Relaxed structures from a DFT study of the W2N (fcc metal with ordered N in half of its octahedral holes)(001) / fcc Rh(111) junction

They can include metastable forms and reference structures, such as a clean host or a free molecule. Learned potentials proposed many of the starting structures, and made any amorphous part.

The stack (N25Rh75W50), relaxed in r2SCAN under constraints:
150
Lattice="9.6395 0 0 -0.1863 9.6359 0 0 0 33" pbc="T T F"
W 4.82 0 6.5
W 0.927 1.927 6.5
W 6.673 3.854 6.5
W 2.78 5.782 6.5
W 8.526 7.709 6.5
N 2.873 0.964 6.642
N 8.62 2.891 6.642
N 4.727 4.818 6.642
N 0.834 6.745 6.642
N 6.58 8.672 6.642
W 7.693 0.964 6.798
W 3.8 2.891 6.798
W -0.093 4.818 6.798
W 5.653 6.745 6.798
W 1.76 8.672 6.798
W 0 0 8.449
W 5.746 1.927 8.449
W 1.853 3.854 8.449
W 7.6 5.782 8.449
W 3.707 7.709 8.449
N 4.82 0 8.605
N 0.927 1.927 8.605
N 6.673 3.854 8.605
N 2.78 5.782 8.605
N 8.526 7.709 8.605
W 2.873 0.964 8.747
W 8.62 2.891 8.747
W 4.727 4.818 8.747
W 0.834 6.745 8.747
W 6.58 8.672 8.747
W 7.695 0.958 10.406
W 3.803 2.891 10.432
W -0.09 4.817 10.384
W 5.647 6.739 10.439
W 1.761 8.692 10.363
N 5.745 1.922 10.599
N 1.846 3.863 10.605
N 7.61 5.785 10.58
N 3.679 7.705 10.644
N -0.176 9.621 10.613
W 6.678 3.852 10.744
W 4.78 0 10.75
W 0.955 1.913 10.753
W 2.8 5.754 10.754
W 8.519 7.715 10.774
W 2.849 0.97 12.339
W 8.618 2.905 12.322
W 4.728 4.792 12.334
W 6.589 8.676 12.293
N 1.766 8.722 12.418
N 7.706 0.961 12.519
N 3.819 2.879 12.548
N -0.06 4.833 12.464
W 0.874 6.719 12.627
N 5.638 6.74 12.557
W 7.603 5.805 12.724
W 5.8 1.915 12.756
W 1.887 3.804 12.785
W 3.683 7.591 12.794
W 9.432 9.629 12.773
N 2.255 7.035 14.124
N 6.589 8.678 14.314
N 2.864 0.91 14.36
N 8.635 2.92 14.351
N 4.822 4.715 14.382
W 6.707 3.892 14.467
W 8.416 7.752 14.494
W 0.861 2.037 14.561
W 9.483 4.848 14.605
W 4.742 9.546 14.595
W 7.751 1.012 14.708
W 3.984 2.594 14.734
W 5.725 6.739 14.744
W 1.638 8.808 14.686
W 2.962 5.339 14.764
Rh 0.239 6.717 16.468
Rh 9.249 9.301 16.549
Rh 6.119 2.879 16.751
Rh 1.02 4.194 16.766
Rh 8.036 4.787 16.8
Rh 7.355 7.38 16.834
Rh 4.737 8.053 16.843
Rh 6.812 0.308 16.898
Rh 4.25 0.998 16.898
Rh 1.693 1.625 16.933
Rh 8.757 2.199 16.851
Rh 5.464 5.471 16.918
Rh 3.54 3.586 16.956
Rh 2.849 6.156 17.041
Rh 2.189 8.679 16.989
Rh 8.45 6.306 19.047
Rh 2.779 0.538 19.144
Rh 0.176 1.156 19.067
Rh 7.236 1.808 19.094
Rh 4.668 2.465 19.137
Rh 2.067 3.088 19.132
Rh 9.124 3.749 19.079
Rh 6.548 4.359 19.094
Rh 1.365 5.658 19.101
Rh 5.857 6.943 19.121
Rh 0.679 8.225 19.068
Rh 7.75 8.875 19.069
Rh 5.157 9.514 19.149
Rh 3.974 5.046 19.17
Rh 3.298 7.612 19.183
Rh 1.274 0.094 21.302
Rh 8.346 0.729 21.296
Rh 5.767 1.374 21.317
Rh 3.171 2.022 21.332
Rh 0.583 2.661 21.305
Rh 7.655 3.297 21.301
Rh 5.069 3.942 21.326
Rh 2.471 4.588 21.322
Rh 9.534 5.233 21.296
Rh 6.965 5.866 21.299
Rh 4.375 6.512 21.349
Rh 1.774 7.157 21.312
Rh 8.847 7.796 21.285
Rh 6.271 8.432 21.304
Rh 3.676 9.09 21.353
Rh 6.857 0.295 23.487
Rh 4.274 0.938 23.487
Rh 1.691 1.58 23.487
Rh 8.748 2.223 23.487
Rh 6.165 2.865 23.487
Rh 3.582 3.507 23.487
Rh 0.999 4.15 23.487
Rh 8.056 4.792 23.487
Rh 5.473 5.435 23.487
Rh 2.89 6.077 23.487
Rh 0.307 6.719 23.487
Rh 7.363 7.362 23.487
Rh 4.78 8.004 23.487
Rh 2.197 8.647 23.487
Rh 9.254 9.289 23.487
Rh 2.79 0.503 25.688
Rh 0.207 1.145 25.688
Rh 7.264 1.787 25.688
Rh 4.681 2.43 25.688
Rh 2.098 3.072 25.688
Rh 9.154 3.715 25.688
Rh 6.571 4.357 25.688
Rh 3.988 4.999 25.688
Rh 1.405 5.642 25.688
Rh 8.462 6.284 25.688
Rh 5.879 6.927 25.688
Rh 3.296 7.569 25.688
Rh 0.713 8.211 25.688
Rh 7.77 8.854 25.688
Rh 5.187 9.496 25.688

The stack (N25Rh75W50), relaxed in r2SCAN under constraints:
150
Lattice="9.6395 0 0 -0.1863 9.6359 0 0 0 33" pbc="T T F"
W 4.82 0 6.5
W 0.927 1.927 6.5
W 6.673 3.854 6.5
W 2.78 5.782 6.5
W 8.526 7.709 6.5
N 2.873 0.964 6.642
N 8.62 2.891 6.642
N 4.727 4.818 6.642
N 0.834 6.745 6.642
N 6.58 8.672 6.642
W 7.693 0.964 6.798
W 3.8 2.891 6.798
W -0.093 4.818 6.798
W 5.653 6.745 6.798
W 1.76 8.672 6.798
W 0 0 8.449
W 5.746 1.927 8.449
W 1.853 3.854 8.449
W 7.6 5.782 8.449
W 3.707 7.709 8.449
N 4.82 0 8.605
N 0.927 1.927 8.605
N 6.673 3.854 8.605
N 2.78 5.782 8.605
N 8.526 7.709 8.605
W 2.873 0.964 8.747
W 8.62 2.891 8.747
W 4.727 4.818 8.747
W 0.834 6.745 8.747
W 6.58 8.672 8.747
W 7.707 0.967 10.383
W 3.794 2.895 10.419
W 9.542 4.836 10.427
W 5.66 6.751 10.357
W 1.78 8.669 10.442
N 5.746 1.919 10.575
N 1.858 3.845 10.594
N 7.573 5.792 10.63
N 3.732 7.698 10.596
N 9.436 9.623 10.574
W 4.775 0.059 10.762
W 0.949 1.91 10.763
W 6.644 3.85 10.761
W 2.802 5.755 10.778
W 8.533 7.685 10.786
W 8.603 2.883 12.323
W 0.848 6.72 12.306
W 2.891 0.967 12.371
N 5.675 6.823 12.387
N 7.703 0.967 12.482
N 3.811 2.906 12.519
N 9.532 4.816 12.551
N 1.789 8.661 12.551
W 5.774 2.021 12.739
W 4.702 4.802 12.662
W 3.692 7.672 12.721
W 6.436 8.826 12.677
W -0.139 9.563 12.711
W 1.82 3.873 12.75
W 7.562 5.638 12.766
N 6.089 5.126 14.099
N 4.927 8.496 14.101
N 8.742 2.763 14.345
N 0.785 6.705 14.327
N 2.98 0.923 14.387
W 0.98 1.833 14.499
W 8.609 7.659 14.505
W 7.889 0.816 14.631
W 2.585 5.858 14.599
W 3.573 3.035 14.682
W 1.729 8.662 14.726
W 6.897 3.495 14.812
W -0.083 4.702 14.765
W 5.989 6.969 14.753
W 5.066 0.679 14.918
Rh 7.188 8.699 16.583
Rh 3.431 4.787 16.727
Rh 7.9 6.142 16.683
Rh 9.292 1.008 16.816
Rh 6.673 1.636 16.835
Rh 1.533 2.91 16.775
Rh 2.711 7.379 16.829
Rh 0.143 8.075 16.837
Rh 2.167 0.313 16.915
Rh 8.573 3.591 16.943
Rh 0.874 5.476 16.937
Rh 4.094 2.249 17.016
Rh 5.947 4.203 16.992
Rh 5.276 6.748 17.028
Rh 4.577 9.282 17.08
Rh 7.767 0.528 19.081
Rh 0.013 2.468 19.102
Rh 1.916 4.391 19.119
Rh 8.958 5.046 19.129
Rh 1.207 6.976 19.13
Rh 8.258 7.597 19.065
Rh 0.514 9.536 19.128
Rh 5.199 1.155 19.203
Rh 2.601 1.836 19.157
Rh 7.057 3.1 19.156
Rh 4.489 3.734 19.191
Rh 6.4 5.675 19.163
Rh 3.783 6.295 19.17
Rh 5.714 8.233 19.182
Rh 3.082 8.882 19.179
Rh 1.11 1.391 21.34
Rh 8.179 2.024 21.328
Rh 0.425 3.958 21.332
Rh 9.374 6.526 21.324
Rh 8.684 9.091 21.31
Rh 6.295 0.094 21.358
Rh 3.69 0.745 21.363
Rh 5.592 2.665 21.366
Rh 2.999 3.322 21.357
Rh 7.489 4.598 21.353
Rh 4.899 5.243 21.359
Rh 2.305 5.886 21.354
Rh 6.798 7.166 21.354
Rh 4.201 7.81 21.357
Rh 1.614 8.456 21.359
Rh 2.217 0.306 23.521
Rh 9.273 0.949 23.521
Rh 6.69 1.591 23.521
Rh 4.107 2.233 23.521
Rh 1.524 2.876 23.521
Rh 8.581 3.518 23.521
Rh 5.998 4.161 23.521
Rh 3.415 4.803 23.521
Rh 0.832 5.445 23.521
Rh 7.888 6.088 23.521
Rh 5.306 6.73 23.521
Rh 2.723 7.373 23.521
Rh 0.14 8.015 23.521
Rh 7.196 8.657 23.521
Rh 4.613 9.3 23.521
Rh 7.789 0.513 25.721
Rh 5.206 1.156 25.721
Rh 2.623 1.798 25.721
Rh 0.04 2.441 25.721
Rh 7.097 3.083 25.721
Rh 4.514 3.725 25.721
Rh 1.931 4.368 25.721
Rh 8.987 5.01 25.721
Rh 6.404 5.653 25.721
Rh 3.821 6.295 25.721
Rh 1.238 6.937 25.721
Rh 8.295 7.58 25.721
Rh 5.712 8.222 25.721
Rh 3.129 8.865 25.721
Rh 0.546 9.507 25.721

The stack (N25Rh75W50), relaxed in r2SCAN under constraints:
150
Lattice="9.6395 0 0 -0.1863 9.6359 0 0 0 33" pbc="T T F"
W 4.82 0 6.5
W 0.927 1.927 6.5
W 6.673 3.854 6.5
W 2.78 5.782 6.5
W 8.526 7.709 6.5
N 2.873 0.964 6.642
N 8.62 2.891 6.642
N 4.727 4.818 6.642
N 0.834 6.745 6.642
N 6.58 8.672 6.642
W 7.693 0.964 6.798
W 3.8 2.891 6.798
W -0.093 4.818 6.798
W 5.653 6.745 6.798
W 1.76 8.672 6.798
W 0 0 8.449
W 5.746 1.927 8.449
W 1.853 3.854 8.449
W 7.6 5.782 8.449
W 3.707 7.709 8.449
N 4.82 0 8.605
N 0.927 1.927 8.605
N 6.673 3.854 8.605
N 2.78 5.782 8.605
N 8.526 7.709 8.605
W 2.873 0.964 8.747
W 8.62 2.891 8.747
W 4.727 4.818 8.747
W 0.834 6.745 8.747
W 6.58 8.672 8.747
W 7.699 0.96 10.423
W 3.787 2.887 10.378
W 5.645 6.74 10.359
W 1.763 8.652 10.426
W 9.525 4.82 10.452
N 9.634 0.01 10.593
N 5.747 1.937 10.574
N 1.872 3.867 10.573
N 7.574 5.793 10.593
N 3.732 7.699 10.63
W 4.85 0.004 10.759
W 0.9 1.947 10.762
W 6.724 3.794 10.762
W 2.773 5.805 10.786
W 8.505 7.737 10.776
W 2.887 0.973 12.317
W 0.819 6.771 12.307
W 8.603 2.887 12.377
N 5.627 6.667 12.39
N 7.685 0.947 12.526
N 3.79 2.886 12.473
N 9.515 4.829 12.568
N 1.773 8.675 12.55
W 5.722 1.832 12.738
W 1.805 3.93 12.708
W 4.874 4.661 12.677
W 7.62 5.822 12.715
W 6.61 8.687 12.665
W -0.151 9.619 12.749
W 3.744 7.857 12.766
N 6.391 4.998 14.095
N 5.22 8.368 14.097
N 2.748 1.094 14.337
N 0.885 6.788 14.329
N 8.517 2.934 14.399
W 0.875 2.024 14.522
W 2.703 5.834 14.497
W 3.601 3.042 14.619
W 8.725 7.631 14.608
W 7.93 0.81 14.689
W -0.036 4.84 14.743
W 5.322 6.522 14.745
W 4.595 0.363 14.789
W 1.739 8.795 14.764
W 6.445 3.18 14.893
Rh 4.12 4.771 16.566
Rh 3.418 7.337 16.674
Rh 7.869 8.692 16.745
Rh 0.335 0.919 16.781
Rh 4.828 2.211 16.813
Rh 2.232 2.838 16.825
Rh 1.56 5.415 16.843
Rh 8.587 6.099 16.834
Rh 2.959 0.251 16.937
Rh 9.313 3.5 16.899
Rh 0.835 7.995 16.949
Rh 7.377 1.615 17.005
Rh 6.048 6.741 17.02
Rh 5.358 9.295 16.985
Rh 6.726 4.197 17.082
Rh 3.316 1.795 19.128
Rh 0.744 2.398 19.126
Rh 5.211 3.708 19.149
Rh 2.648 4.349 19.073
Rh 0.057 4.981 19.132
Rh 4.525 6.267 19.103
Rh 1.951 6.911 19.095
Rh 3.835 8.828 19.124
Rh 1.239 9.483 19.148
Rh 8.512 0.49 19.151
Rh 5.905 1.125 19.165
Rh 7.819 3.084 19.192
Rh 7.134 5.662 19.208
Rh 8.992 7.56 19.154
Rh 6.447 8.209 19.186
Rh 4.421 0.701 21.339
Rh 1.845 1.339 21.339
Rh 3.734 3.276 21.329
Rh 1.162 3.909 21.325
Rh 3.046 5.837 21.321
Rh 0.471 6.472 21.327
Rh 4.93 7.77 21.342
Rh 2.355 8.402 21.337
Rh 7.01 0.066 21.363
Rh 8.904 1.983 21.355
Rh 6.311 2.63 21.351
Rh 8.215 4.553 21.372
Rh 5.617 5.204 21.351
Rh 7.52 7.13 21.383
Rh 9.413 9.047 21.351
Rh 2.948 0.264 23.519
Rh 0.365 0.906 23.519
Rh 7.422 1.548 23.519
Rh 4.839 2.191 23.519
Rh 2.256 2.833 23.519
Rh 9.312 3.476 23.519
Rh 6.729 4.118 23.519
Rh 4.146 4.76 23.519
Rh 1.564 5.403 23.519
Rh 8.62 6.045 23.519
Rh 6.037 6.688 23.519
Rh 3.454 7.33 23.519
Rh 0.871 7.972 23.519
Rh 7.928 8.615 23.519
Rh 5.345 9.257 23.519
Rh 8.521 0.471 25.719
Rh 5.938 1.113 25.719
Rh 3.355 1.756 25.719
Rh 0.772 2.398 25.719
Rh 7.828 3.041 25.719
Rh 5.245 3.683 25.719
Rh 2.662 4.325 25.719
Rh 0.079 4.968 25.719
Rh 7.136 5.61 25.719
Rh 4.553 6.253 25.719
Rh 1.97 6.895 25.719
Rh 9.026 7.537 25.719
Rh 6.444 8.18 25.719
Rh 3.861 8.822 25.719
Rh 1.278 9.464 25.719

The stack (N25Rh75W50), relaxed in r2SCAN under constraints:
150
Lattice="9.6395 0 0 -0.1863 9.6359 0 0 0 33" pbc="T T F"
W 4.82 0 6.5
W 0.927 1.927 6.5
W 6.673 3.854 6.5
W 2.78 5.782 6.5
W 8.526 7.709 6.5
N 2.873 0.964 6.642
N 8.62 2.891 6.642
N 4.727 4.818 6.642
N 0.834 6.745 6.642
N 6.58 8.672 6.642
W 7.693 0.964 6.798
W 3.8 2.891 6.798
W -0.093 4.818 6.798
W 5.653 6.745 6.798
W 1.76 8.672 6.798
W 0 0 8.449
W 5.746 1.927 8.449
W 1.853 3.854 8.449
W 7.6 5.782 8.449
W 3.707 7.709 8.449
N 4.82 0 8.605
N 0.927 1.927 8.605
N 6.673 3.854 8.605
N 2.78 5.782 8.605
N 8.526 7.709 8.605
W 2.873 0.964 8.747
W 8.62 2.891 8.747
W 4.727 4.818 8.747
W 0.834 6.745 8.747
W 6.58 8.672 8.747
W 7.694 0.967 10.415
W 3.796 2.884 10.413
W -0.085 4.828 10.424
W 5.646 6.739 10.414
W 1.763 8.676 10.421
N 0.005 -0.001 10.607
N 5.742 1.931 10.607
N 1.856 3.859 10.622
N 7.6 5.783 10.587
N 3.705 7.708 10.623
W 4.799 0.012 10.744
W 0.943 1.92 10.743
W 6.676 3.852 10.746
W 8.534 7.71 10.747
W 2.774 5.787 10.76
W 8.61 2.897 12.311
W 6.594 8.666 12.306
W 2.874 0.968 12.372
W 4.718 4.817 12.384
W 0.839 6.752 12.399
N 7.694 0.965 12.533
N 3.794 2.892 12.497
N -0.088 4.817 12.526
N 5.649 6.751 12.513
N 1.767 8.678 12.512
W 7.603 5.785 12.734
W 9.61 0.013 12.76
W 5.779 1.915 12.761
W 1.873 3.877 12.788
W 3.687 7.696 12.789
N 8.593 2.897 14.335
N 6.608 8.666 14.329
N 2.877 0.969 14.408
W 2.784 5.787 14.434
W 6.689 3.883 14.492
N 4.696 4.81 14.457
N 0.863 6.755 14.484
W 8.503 7.695 14.494
W 0.858 2.008 14.559
W 4.711 9.565 14.553
W 7.705 0.962 14.719
W 3.927 2.743 14.653
W 9.493 4.834 14.675
W 5.7 6.725 14.662
W 1.63 8.836 14.671
Rh 6.045 2.597 16.69
Rh 9.152 8.994 16.682
Rh 0.922 3.812 16.784
Rh 7.941 4.488 16.791
Rh 5.41 5.182 16.765
Rh 0.183 6.421 16.75
Rh 7.24 7.087 16.788
Rh 4.661 7.756 16.775
Rh 6.7 0.041 16.858
Rh 4.166 0.68 16.916
Rh 1.585 1.25 16.911
Rh 8.652 1.917 16.872
Rh 2.781 5.772 16.911
Rh 3.455 3.241 16.963
Rh 2.116 8.323 16.973
Rh 7.545 3.008 19.045
Rh 9.437 4.947 19.046
Rh 6.842 5.578 19.039
Rh 8.751 7.519 19.042
Rh 8.247 0.44 19.064
Rh 5.656 1.092 19.084
Rh 3.057 1.736 19.134
Rh 0.499 2.373 19.105
Rh 4.961 3.654 19.086
Rh 2.355 4.314 19.13
Rh 4.268 6.235 19.079
Rh 1.67 6.853 19.133
Rh 6.161 8.141 19.064
Rh 3.587 8.818 19.13
Rh 0.982 9.421 19.1
Rh 2.66 0.24 21.309
Rh 0.071 0.88 21.288
Rh 7.133 1.522 21.273
Rh 4.559 2.162 21.294
Rh 1.967 2.812 21.316
Rh 9.021 3.454 21.266
Rh 6.446 4.094 21.274
Rh 3.869 4.734 21.293
Rh 1.264 5.379 21.313
Rh 8.324 6.021 21.251
Rh 5.754 6.655 21.282
Rh 3.171 7.303 21.292
Rh 0.578 7.946 21.3
Rh 7.64 8.589 21.257
Rh 5.068 9.227 21.298
Rh 6.726 0.033 23.463
Rh 4.143 0.675 23.463
Rh 1.56 1.317 23.463
Rh 8.616 1.96 23.463
Rh 6.033 2.602 23.463
Rh 3.45 3.245 23.463
Rh 0.867 3.887 23.463
Rh 7.924 4.529 23.463
Rh 5.341 5.172 23.463
Rh 2.758 5.814 23.463
Rh 0.175 6.457 23.463
Rh 7.232 7.099 23.463
Rh 4.649 7.741 23.463
Rh 2.066 8.384 23.463
Rh 9.122 9.026 23.463
Rh 8.21 0.468 25.664
Rh 5.627 1.11 25.664
Rh 3.044 1.752 25.664
Rh 0.461 2.395 25.664
Rh 7.517 3.037 25.664
Rh 4.935 3.68 25.664
Rh 2.352 4.322 25.664
Rh 9.408 4.964 25.664
Rh 6.825 5.607 25.664
Rh 4.242 6.249 25.664
Rh 1.659 6.892 25.664
Rh 8.716 7.534 25.664
Rh 6.133 8.176 25.664
Rh 3.55 8.819 25.664
Rh 0.967 9.461 25.664

The stack (N25Rh75W50), relaxed in r2SCAN under constraints:
150
Lattice="9.6395 0 0 -0.1863 9.6359 0 0 0 33" pbc="T T F"
W 4.82 0 6.5
W 0.927 1.927 6.5
W 6.673 3.854 6.5
W 2.78 5.782 6.5
W 8.526 7.709 6.5
N 2.873 0.964 6.642
N 8.62 2.891 6.642
N 4.727 4.818 6.642
N 0.834 6.745 6.642
N 6.58 8.672 6.642
W 7.693 0.964 6.798
W 3.8 2.891 6.798
W -0.093 4.818 6.798
W 5.653 6.745 6.798
W 1.76 8.672 6.798
W 0 0 8.449
W 5.746 1.927 8.449
W 1.853 3.854 8.449
W 7.6 5.782 8.449
W 3.707 7.709 8.449
N 4.82 0 8.605
N 0.927 1.927 8.605
N 6.673 3.854 8.605
N 2.78 5.782 8.605
N 8.526 7.709 8.605
W 2.873 0.964 8.747
W 8.62 2.891 8.747
W 4.727 4.818 8.747
W 0.834 6.745 8.747
W 6.58 8.672 8.747
W 7.696 0.962 10.408
W 3.804 2.889 10.43
W -0.091 4.817 10.389
W 5.648 6.741 10.434
W 1.761 8.689 10.365
N 5.744 1.922 10.602
N 1.844 3.864 10.603
N 7.607 5.786 10.582
N 3.679 7.706 10.642
N -0.177 9.622 10.614
W 6.687 3.847 10.745
W 4.781 -0.001 10.751
W 0.95 1.915 10.751
W 2.793 5.756 10.755
W 8.524 7.713 10.774
W 2.846 0.974 12.335
W 8.623 2.902 12.326
W 4.726 4.791 12.329
W 6.592 8.675 12.29
N 1.769 8.723 12.422
N 7.71 0.958 12.521
N 3.823 2.877 12.546
N -0.058 4.831 12.47
N 5.641 6.737 12.548
W 0.877 6.72 12.624
W 7.607 5.805 12.727
W 5.799 1.91 12.762
W 1.889 3.804 12.782
W 3.685 7.587 12.793
W 9.436 9.621 12.775
N 2.257 7.032 14.125
N 6.588 8.674 14.313
N 2.862 0.912 14.356
N 8.641 2.916 14.355
N 4.818 4.713 14.372
W 6.702 3.895 14.463
W 8.414 7.752 14.502
W 0.875 2.036 14.588
W 9.493 4.84 14.61
W 4.743 9.544 14.594
W 7.771 1.009 14.712
W 3.967 2.595 14.736
W 5.716 6.73 14.734
W 1.65 8.806 14.695
W 2.957 5.337 14.78
Rh 0.286 6.732 16.454
Rh 9.278 9.311 16.54
Rh 6.149 2.893 16.74
Rh 8.763 2.214 16.849
Rh 1.058 4.179 16.753
Rh 8.053 4.793 16.781
Rh 7.368 7.379 16.834
Rh 4.786 8.058 16.832
Rh 6.816 0.322 16.886
Rh 4.295 1.008 16.888
Rh 1.726 1.614 16.942
Rh 5.519 5.507 16.928
Rh 3.601 3.599 16.963
Rh 2.214 8.677 17.002
Rh 2.888 6.152 17.055
Rh -0.072 5.277 19.027
Rh 8.892 7.848 19.04
Rh 1.298 0.133 19.126
Rh 8.38 0.766 19.064
Rh 5.785 1.407 19.122
Rh 0.634 2.71 19.107
Rh 7.683 3.332 19.062
Rh 5.099 3.958 19.136
Rh 6.996 5.892 19.113
Rh 6.296 8.455 19.118
Rh 3.204 2.066 19.169
Rh 2.49 4.652 19.181
Rh 4.421 6.555 19.165
Rh 1.788 7.204 19.174
Rh 3.726 9.141 19.172
Rh 6.904 0.341 21.309
Rh 4.314 0.989 21.337
Rh 1.716 1.622 21.333
Rh 8.781 2.26 21.305
Rh 6.21 2.909 21.315
Rh 3.614 3.558 21.341
Rh 1.019 4.189 21.318
Rh 8.096 4.831 21.299
Rh 5.517 5.474 21.328
Rh 2.922 6.129 21.349
Rh 0.322 6.753 21.307
Rh 7.408 7.403 21.311
Rh 4.822 8.049 21.331
Rh 2.225 8.693 21.341
Rh 9.28 9.323 21.301
Rh 2.825 0.545 23.494
Rh 0.242 1.188 23.494
Rh 7.299 1.83 23.494
Rh 4.716 2.473 23.494
Rh 2.133 3.115 23.494
Rh 9.19 3.757 23.494
Rh 6.607 4.4 23.494
Rh 4.024 5.042 23.494
Rh 1.441 5.684 23.494
Rh 8.497 6.327 23.494
Rh 5.914 6.969 23.494
Rh 3.331 7.612 23.494
Rh 0.748 8.254 23.494
Rh 7.805 8.896 23.494
Rh 5.222 9.539 23.494
Rh 1.341 0.11 25.694
Rh 8.398 0.753 25.694
Rh 5.815 1.395 25.694
Rh 3.232 2.037 25.694
Rh 0.649 2.68 25.694
Rh 7.705 3.322 25.694
Rh 5.122 3.965 25.694
Rh 2.539 4.607 25.694
Rh -0.044 5.249 25.694
Rh 7.013 5.892 25.694
Rh 4.43 6.534 25.694
Rh 1.847 7.177 25.694
Rh 8.904 7.819 25.694
Rh 6.321 8.461 25.694
Rh 3.738 9.104 25.694

The stack (N25Rh75W50), relaxed in r2SCAN under constraints:
150
Lattice="9.6395 0 0 -0.1863 9.6359 0 0 0 33" pbc="T T F"
W 4.82 0 6.5
W 0.927 1.927 6.5
W 6.673 3.854 6.5
W 2.78 5.782 6.5
W 8.526 7.709 6.5
N 2.873 0.964 6.642
N 8.62 2.891 6.642
N 4.727 4.818 6.642
N 0.834 6.745 6.642
N 6.58 8.672 6.642
W 7.693 0.964 6.798
W 3.8 2.891 6.798
W -0.093 4.818 6.798
W 5.653 6.745 6.798
W 1.76 8.672 6.798
W 0 0 8.449
W 5.746 1.927 8.449
W 1.853 3.854 8.449
W 7.6 5.782 8.449
W 3.707 7.709 8.449
N 4.82 0 8.605
N 0.927 1.927 8.605
N 6.673 3.854 8.605
N 2.78 5.782 8.605
N 8.526 7.709 8.605
W 2.873 0.964 8.747
W 8.62 2.891 8.747
W 4.727 4.818 8.747
W 0.834 6.745 8.747
W 6.58 8.672 8.747
W 7.69 0.958 10.426
W 3.808 2.898 10.409
W 9.537 4.806 10.423
W 5.657 6.75 10.418
W 1.758 8.667 10.412
N 5.745 1.927 10.622
N 1.854 3.851 10.585
N 7.595 5.774 10.623
N 3.71 7.703 10.606
N 9.449 9.634 10.607
W 0.919 1.923 10.746
W 2.78 5.781 10.747
W 8.503 7.716 10.742
W 4.658 9.619 10.743
W 6.68 3.847 10.761
W 2.859 0.966 12.301
W 0.844 6.737 12.304
W 8.611 2.881 12.386
W 4.733 4.814 12.402
W 6.579 8.664 12.364
N 7.69 0.953 12.522
N 3.805 2.879 12.501
N 9.541 4.815 12.526
N 5.662 6.74 12.503
N 1.758 8.668 12.529
W 1.852 3.855 12.73
W 5.77 1.933 12.786
W 7.578 5.747 12.79
W 3.673 7.714 12.759
W -0.158 9.622 12.763
N 2.847 0.963 14.323
N 0.861 6.736 14.328
W 6.677 3.831 14.438
N 6.582 8.658 14.395
W 0.943 1.947 14.501
N 8.59 2.869 14.465
N 4.762 4.823 14.493
W 2.759 5.759 14.483
W 4.746 0.064 14.562
W 3.753 2.892 14.641
W 8.598 7.618 14.569
W 7.824 0.786 14.691
W -0.035 4.798 14.678
W 5.525 6.894 14.658
W 1.749 8.679 14.718
Rh 0.332 0.65 16.676
Rh 4.826 1.892 16.75
Rh 9.303 3.231 16.744
Rh 4.078 4.47 16.697
Rh 3.434 7.054 16.663
Rh 2.24 2.559 16.774
Rh 1.536 5.161 16.778
Rh 8.558 5.837 16.78
Rh 2.783 9.609 16.843
Rh 6.706 3.877 16.911
Rh 0.832 7.726 16.87
Rh 7.901 8.402 16.907
Rh 5.319 8.973 16.909
Rh 7.374 1.328 16.988
Rh 6.026 6.414 16.965
Rh 0.722 2.123 19.046
Rh 2.646 4.075 19.014
Rh 0.039 4.684 19.047
Rh 1.931 6.635 19.048
Rh 8.494 0.222 19.112
Rh 5.883 0.831 19.135
Rh 3.318 1.512 19.065
Rh 7.811 2.797 19.141
Rh 5.199 3.42 19.069
Rh 7.121 5.332 19.14
Rh 4.504 5.985 19.073
Rh 8.976 7.269 19.111
Rh 6.42 7.912 19.144
Rh 3.825 8.555 19.082
Rh 1.235 9.204 19.066
Rh 0.335 0.644 21.281
Rh 7.38 1.277 21.306
Rh 4.792 1.924 21.286
Rh 2.212 2.571 21.273
Rh 9.285 3.21 21.292
Rh 6.683 3.842 21.31
Rh 4.099 4.491 21.267
Rh 1.526 5.134 21.266
Rh 8.595 5.775 21.292
Rh 5.993 6.41 21.306
Rh 3.408 7.063 21.277
Rh 0.835 7.707 21.286
Rh 7.894 8.347 21.307
Rh 5.292 8.979 21.307
Rh 2.715 9.633 21.277
Rh 4.39 0.428 23.462
Rh 1.807 1.07 23.462
Rh 8.864 1.713 23.462
Rh 6.281 2.355 23.462
Rh 3.698 2.997 23.462
Rh 1.115 3.64 23.462
Rh 8.171 4.282 23.462
Rh 5.588 4.925 23.462
Rh 3.006 5.567 23.462
Rh 0.423 6.209 23.462
Rh 7.479 6.852 23.462
Rh 4.896 7.494 23.462
Rh 2.313 8.137 23.462
Rh 9.37 8.779 23.462
Rh 6.787 9.421 23.462
Rh 8.457 0.221 25.663
Rh 5.874 0.863 25.663
Rh 3.291 1.505 25.663
Rh 0.708 2.148 25.663
Rh 7.765 2.79 25.663
Rh 5.182 3.432 25.663
Rh 2.599 4.075 25.663
Rh 0.016 4.717 25.663
Rh 7.073 5.36 25.663
Rh 4.49 6.002 25.663
Rh 1.907 6.644 25.663
Rh 8.963 7.287 25.663
Rh 6.38 7.929 25.663
Rh 3.797 8.572 25.663
Rh 1.214 9.214 25.663
